Relaxed point defects in MgZrO3 (R3c)

Each is one defect in a periodic cell, named by the atoms that it adds and removes. Nearby atoms may have rearranged, and its site needn't be the most stable one. Unless it was free, the lattice is the bulk crystal's, which may come from another functional.

Zr in place of one Mg atom (Mg15O48Zr17, charge +1, atomic moments summing to 0.8 μB), loosely relaxed in r2SCAN:
80
Lattice="-5.288 -9.1591 0 -10.576 0 0 -5.288 -3.053 -9.491" pbc="T T T"
Zr -5.284 -3.052 -9.399
Zr -18.395 -10.629 -8.836
Zr -13.322 -10.614 -8.835
Zr -15.871 -6.227 -8.835
Zr -10.574 -6.104 -8.838
O -15.124 -10.818 -7.981
O -9.699 -10.782 -7.982
O -17.671 -8.966 -7.981
O -12.41 -9.014 -7.983
O -14.794 -7.688 -7.983
O -9.515 -7.623 -7.988
O -12.42 -6.264 -7.989
O -7.139 -6.239 -7.984
O -15.063 -4.525 -7.982
O -9.788 -4.426 -7.989
O -12.176 -3.06 -7.984
O -6.96 -3.008 -7.987
Mg -15.863 -9.157 -7.062
Mg -10.566 -9.137 -7.108
Mg -13.205 -4.596 -7.109
Mg -7.952 -4.58 -7.108
Zr -13.207 -7.636 -6.464
Zr -7.933 -7.617 -6.462
Zr -10.587 -3.059 -6.462
Zr -5.284 -3.051 -6.463
O -16.657 -10.54 -5.605
O -11.373 -10.523 -5.62
O -14.27 -9.153 -5.604
O -8.976 -9.152 -5.616
O -16.664 -7.778 -5.604
O -11.367 -7.773 -5.61
O -14.013 -5.968 -5.615
O -8.734 -5.955 -5.61
O -11.625 -4.586 -5.611
O -6.351 -4.584 -5.621
O -14.001 -3.204 -5.62
O -8.738 -3.194 -5.615
Mg -18.502 -10.682 -4.757
Mg -13.22 -10.681 -4.759
Mg -15.863 -6.107 -4.759
Mg -10.574 -6.104 -4.748
Zr -15.863 -9.157 -4.09
Zr -10.583 -9.151 -4.116
Zr -13.21 -4.574 -4.114
Zr -7.932 -4.587 -4.115
O -12.42 -9.31 -3.238
O -7.129 -9.306 -3.224
O -15.07 -7.489 -3.223
O -9.78 -7.487 -3.246
O -12.17 -6.102 -3.244
O -6.878 -6.099 -3.238
O -9.776 -4.725 -3.245
O -4.486 -4.721 -3.247
O -12.426 -2.907 -3.238
O -7.132 -2.909 -3.248
O -9.527 -1.518 -3.223
O -4.243 -1.524 -3.247
Mg -13.211 -7.63 -2.385
Mg -7.937 -7.626 -2.386
Mg -10.577 -3.057 -2.384
Mg -5.286 -3.052 -2.38
Zr -10.574 -6.104 -1.762
Zr -5.267 -6.05 -1.762
Zr -7.893 -1.571 -1.762
Zr -2.701 -1.534 -1.762
O -13.975 -9.03 -0.852
O -8.714 -9.005 -0.865
O -11.612 -7.633 -0.878
O -14.018 -6.269 -0.862
O -8.732 -6.24 -0.878
O -11.38 -4.445 -0.876
O -6.085 -4.417 -0.876
O -3.706 -3.06 -0.877
O -8.996 -3.042 -0.865
O -11.409 -1.701 -0.851
O -6.07 -1.678 -0.875
O -6.342 -7.588 -0.85
Mg -7.913 -4.565 -0.001
Mg -2.663 -4.568 -0.001
Mg -5.285 -0.02 -0.002

Mg in place of one Zr atom (Mg39O114Zr37, charge -2), relaxed in r2SCAN:
190
Lattice="7.932 10.6856 4.7455 13.22 -1.5265 -4.7455 -5.288 12.2121 -4.7455" pbc="T T T"
Mg 7.932 10.686 -9.363
O 8.712 9.274 -7.999
O 6.319 10.716 -7.999
O 8.764 12.067 -7.999
Mg 5.372 9.202 -7.093
Mg 10.497 9.21 -7.092
Mg 7.927 13.644 -7.093
Zr 10.577 6.114 -6.477
Zr 2.65 10.681 -6.477
Mg 7.932 10.686 -6.469
Zr 10.569 15.262 -6.477
O 12.43 3.191 -5.613
O 9.525 4.582 -5.616
O 12.421 5.949 -5.615
O 7.128 5.957 -5.617
O 9.782 7.747 -5.595
O 4.467 7.763 -5.612
O 12.195 9.146 -5.612
O 1.585 9.166 -5.615
O 6.832 9.158 -5.584
O -0.807 10.538 -5.613
O 9.804 10.497 -5.584
O 4.463 10.554 -5.594
O 1.85 12.358 -5.616
O 7.159 12.402 -5.584
O 12.429 12.353 -5.617
O 4.239 13.747 -5.617
O 9.552 13.756 -5.595
O 7.134 15.148 -5.612
O 12.422 15.117 -5.616
O 9.79 16.942 -5.615
O 12.174 18.328 -5.614
Mg 7.917 7.674 -4.776
Mg 5.331 12.205 -4.776
Mg 10.548 12.179 -4.775
Mg 10.574 3.047 -4.743
Mg 2.646 7.648 -4.732
Mg 13.206 7.627 -4.732
Mg -0.004 12.217 -4.743
Mg 7.944 16.783 -4.732
Mg 13.227 16.793 -4.743
Zr 10.591 -0.02 -4.078
Zr 7.936 4.591 -4.104
Zr 13.228 4.568 -4.1
Zr -0.015 9.158 -4.1
Zr 5.356 9.164 -4.14
Zr 10.538 9.217 -4.14
Zr -2.669 13.736 -4.079
Zr 2.651 13.73 -4.104
Zr 7.901 13.677 -4.14
Zr 13.208 13.737 -4.104
Zr 10.582 18.332 -4.1
Zr 15.874 18.341 -4.079
O 8.718 -0.146 -3.244
O 6.088 1.673 -3.244
O 11.368 1.684 -3.246
O 14.267 3.045 -3.236
O 3.698 3.057 -3.245
O 8.98 3.065 -3.244
O 6.09 4.433 -3.244
O 11.378 4.441 -3.248
O 3.435 6.238 -3.231
O 8.727 6.248 -3.234
O 14.017 6.243 -3.238
O 1.042 7.637 -3.238
O 6.339 7.618 -3.216
O 11.642 7.646 -3.239
O -1.853 9.02 -3.236
O 3.444 8.993 -3.239
O 8.727 9.004 -3.212
O 14.033 9.015 -3.231
O 0.801 10.824 -3.248
O 6.078 10.838 -3.213
O 11.385 10.84 -3.216
O 16.656 10.834 -3.245
O -1.581 12.212 -3.245
O 3.691 12.217 -3.233
O 8.992 12.216 -3.212
O 14.268 12.217 -3.244
O 0.808 13.589 -3.244
O 6.072 13.599 -3.216
O 11.378 13.594 -3.233
O 16.659 13.595 -3.244
O -1.841 15.42 -3.244
O 3.438 15.407 -3.244
O 8.711 15.418 -3.239
O 14.008 15.404 -3.244
O 1.049 16.789 -3.244
O 6.329 16.805 -3.231
O 11.618 16.793 -3.248
O 16.92 16.783 -3.244
O 3.442 18.167 -3.245
O 8.737 18.177 -3.238
O 14.01 18.162 -3.245
O 11.382 19.992 -3.236
Mg 7.938 1.53 -2.373
Mg 0.004 6.101 -2.363
Mg 5.287 6.103 -2.364
Mg 10.582 6.12 -2.382
Mg 15.866 6.112 -2.363
Mg 2.653 10.674 -2.382
Mg 7.932 10.686 -2.372
Mg 13.223 10.687 -2.364
Mg 0 15.258 -2.373
Mg 5.286 15.267 -2.364
Mg 10.561 15.263 -2.382
Mg 15.858 15.269 -2.374
Mg 7.926 19.844 -2.363
Zr 0.007 3.039 -1.717
Zr 5.29 3.047 -1.728
Zr 10.598 3.052 -1.732
Zr 2.655 7.643 -1.739
Zr 7.931 7.634 -1.734
Zr 13.205 7.637 -1.739
Zr 18.517 7.645 -1.717
Zr -0.012 12.194 -1.733
Zr 5.29 12.213 -1.734
Zr 10.576 12.21 -1.734
Zr 15.868 12.217 -1.728
Zr 2.638 16.792 -1.728
Zr 7.936 16.776 -1.739
Zr 13.21 16.811 -1.732
Zr 5.273 21.372 -1.717
O 1.851 0.144 -0.866
O 4.25 1.528 -0.887
O 1.858 2.912 -0.879
O 7.135 2.906 -0.871
O 4.501 4.723 -0.868
O 9.786 4.724 -0.87
O 1.599 6.111 -0.867
O 6.883 6.103 -0.86
O 12.174 6.109 -0.861
O 4.489 7.482 -0.858
O 9.779 7.484 -0.865
O 15.06 7.489 -0.867
O 1.848 9.3 -0.861
O 7.14 9.301 -0.853
O 12.428 9.306 -0.858
O 17.701 9.312 -0.879
O 4.236 10.687 -0.865
O 9.527 10.692 -0.853
O 14.811 10.695 -0.868
O 20.102 10.69 -0.866
O 1.842 12.061 -0.87
O 7.129 12.064 -0.853
O 12.425 12.069 -0.859
O 17.704 12.076 -0.887
O 4.488 13.886 -0.859
O 9.781 13.886 -0.865
O 15.068 13.886 -0.871
O 1.593 15.266 -0.871
O 6.879 15.269 -0.858
O 12.168 15.272 -0.87
O 4.484 16.639 -0.868
O 9.774 16.648 -0.861
O 1.842 18.453 -0.887
O 7.137 18.458 -0.867
O 4.237 19.832 -0.88
O 1.843 21.223 -0.866
Mg 2.652 4.578 0.002
Mg 7.937 4.574 0.002
Mg 5.287 9.16 0.009
Mg 10.575 9.158 0.009
Mg 15.861 9.167 0.002
Mg 2.637 13.737 0.002
Mg 7.933 13.739 0.009
Mg 13.223 13.746 0.002
Mg 5.283 18.312 0.002
Zr 5.29 6.107 0.648
Zr 10.574 6.108 0.64
Zr 2.646 10.686 0.64
Zr 13.218 10.687 0.648
Zr 5.288 15.263 0.648
Zr 10.575 15.264 0.64
Zr 7.932 10.686 0.65
O 3.445 5.967 1.5
O 6.082 7.779 1.509
O 11.367 7.777 1.504
O 3.696 9.166 1.505
O 8.979 9.159 1.508
O 14.262 9.16 1.5
O 6.086 10.542 1.509
O 11.375 10.537 1.509
O 8.731 12.356 1.508
O 6.34 13.742 1.509
O 8.734 15.115 1.505
O 6.089 16.931 1.5
Mg 7.93 7.626 2.389
Mg 5.284 12.217 2.389
Mg 10.583 12.213 2.389
